Relaxed crystal structures

Hf2OsTe2 (R3m), relaxed in r2SCAN+rVV10:
{"group": "R3m", "cell": {"a": 3.842, "c": 30.278}, "sites": [["Os", "3a", 0, 0, 0], ["Hf", "3a", 0, 0, 0.2814], ["Hf", "3a", 0, 0, 0.3851], ["Te", "3a", 0, 0, 0.5541], ["Te", "3a", 0, 0, 0.7793]]}

Hf2SiTe2 (R3m), relaxed in r2SCAN+rVV10:
{"group": "R3m", "cell": {"a": 3.859, "c": 30.267}, "sites": [["Si", "3a", 0, 0, 0], ["Hf", "3a", 0, 0, 0.2798], ["Hf", "3a", 0, 0, 0.3868], ["Te", "3a", 0, 0, 0.5545], ["Te", "3a", 0, 0, 0.7789]]}

HfZrAsTe2 (R3m), relaxed in r2SCAN+rVV10:
{"group": "R3m", "cell": {"a": 3.888, "c": 29.772}, "sites": [["As", "3a", 0, 0, 0], ["Hf", "3a", 0, 0, 0.3833], ["Zr", "3a", 0, 0, 0.6149], ["Te", "3a", 0, 0, 0.7771], ["Te", "3a", 0, 0, 0.2199]]}

Hf4B2Te3 (R3m), relaxed in r2SCAN+rVV10:
{"group": "R3m", "cell": {"a": 3.582, "c": 50.324}, "sites": [["Te", "3a", 0, 0, 0], ["Hf", "3a", 0, 0, 0.3747], ["Hf", "3a", 0, 0, 0.292], ["B", "3a", 0, 0, 0.7319], ["B", "3a", 0, 0, 0.6015], ["Hf", "3a", 0, 0, 0.091], ["Hf", "3a", 0, 0, 0.909], ["Te", "3a", 0, 0, 0.4651], ["Te", "3a", 0, 0, 0.2015]]}

Ta2SiTe2 (R3m), relaxed in r2SCAN:
{"group": "R3m", "cell": {"a": 3.789, "c": 29.984}, "sites": [["Si", "3a", 0, 0, 0], ["Ta", "3a", 0, 0, 0.2862], ["Ta", "3a", 0, 0, 0.3804], ["Te", "3a", 0, 0, 0.5601], ["Te", "3a", 0, 0, 0.7732]]}

Hf4As2Te3 (R3m), relaxed in r2SCAN+rVV10:
{"group": "R3m", "cell": {"a": 3.871, "c": 49.78}, "sites": [["Te", "3a", 0, 0, 0], ["Hf", "3a", 0, 0, 0.3721], ["Hf", "3a", 0, 0, 0.2946], ["As", "3a", 0, 0, 0.7337], ["As", "3a", 0, 0, 0.5996], ["Hf", "3a", 0, 0, 0.0964], ["Hf", "3a", 0, 0, 0.9035], ["Te", "3a", 0, 0, 0.4662], ["Te", "3a", 0, 0, 0.2004]]}

Hf3TaAs2Te3 (R3m), relaxed in r2SCAN+rVV10:
{"group": "R3m", "cell": {"a": 3.876, "c": 48.849}, "sites": [["Te", "3a", 0, 0, 0], ["Ta", "3a", 0, 0, 0.3718], ["Hf", "3a", 0, 0, 0.2948], ["As", "3a", 0, 0, 0.7303], ["As", "3a", 0, 0, 0.599], ["Hf", "3a", 0, 0, 0.093], ["Hf", "3a", 0, 0, 0.9025], ["Te", "3a", 0, 0, 0.4635], ["Te", "3a", 0, 0, 0.1988]]}

TaTe (R3m), relaxed in r2SCAN:
{"group": "R3m", "cell": {"a": 3.428, "c": 29.968}, "sites": [["Ta", "3a", 0, 0, 0], ["Ta", "3a", 0, 0, 0.4026], ["Te", "3a", 0, 0, 0.802], ["Te", "3a", 0, 0, 0.2667]]}

Hf4SiAsTe3 (R3m), relaxed in r2SCAN+rVV10:
{"group": "R3m", "cell": {"a": 3.857, "c": 49.847}, "sites": [["Te", "3a", 0, 0, 0], ["Hf", "3a", 0, 0, 0.3723], ["Hf", "3a", 0, 0, 0.2944], ["Si", "3a", 0, 0, 0.7336], ["As", "3a", 0, 0, 0.5992], ["Hf", "3a", 0, 0, 0.0964], ["Hf", "3a", 0, 0, 0.903], ["Te", "3a", 0, 0, 0.4661], ["Te", "3a", 0, 0, 0.1998]]}

Ta2AsTe2 (R3m), relaxed in r2SCAN:
{"group": "R3m", "cell": {"a": 3.554, "c": 32.899}, "sites": [["As", "3a", 0, 0, 0], ["Ta", "3a", 0, 0, 0.2826], ["Ta", "3a", 0, 0, 0.3841], ["Te", "3a", 0, 0, 0.1078], ["Te", "3a", 0, 0, 0.8922]]}

Ta4As2Te3 (R3m), relaxed in r2SCAN+rVV10:
{"group": "R3m", "cell": {"a": 3.521, "c": 53.421}, "sites": [["Te", "3a", 0, 0, 0], ["Ta", "3a", 0, 0, 0.3696], ["Ta", "3a", 0, 0, 0.2971], ["As", "3a", 0, 0, 0.0668], ["As", "3a", 0, 0, 0.9332], ["Ta", "3a", 0, 0, 0.4315], ["Ta", "3a", 0, 0, 0.2352], ["Te", "3a", 0, 0, 0.1334], ["Te", "3a", 0, 0, 0.8666]]}

Ta5As3Te4 (R3m), relaxed in r2SCAN+rVV10:
{"group": "R3m", "cell": {"a": 3.513, "c": 74.21}, "sites": [["As", "3a", 0, 0, 0], ["Ta", "3a", 0, 0, 0.356], ["Ta", "3a", 0, 0, 0.3107], ["Te", "3a", 0, 0, 0.048], ["Te", "3a", 0, 0, 0.952], ["Ta", "3a", 0, 0, 0.1664], ["Ta", "3a", 0, 0, 0.2117], ["Ta", "3a", 0, 0, 0.121], ["As", "3a", 0, 0, 0.5223], ["As", "3a", 0, 0, 0.4771], ["Te", "3a", 0, 0, 0.5704], ["Te", "3a", 0, 0, 0.429]]}
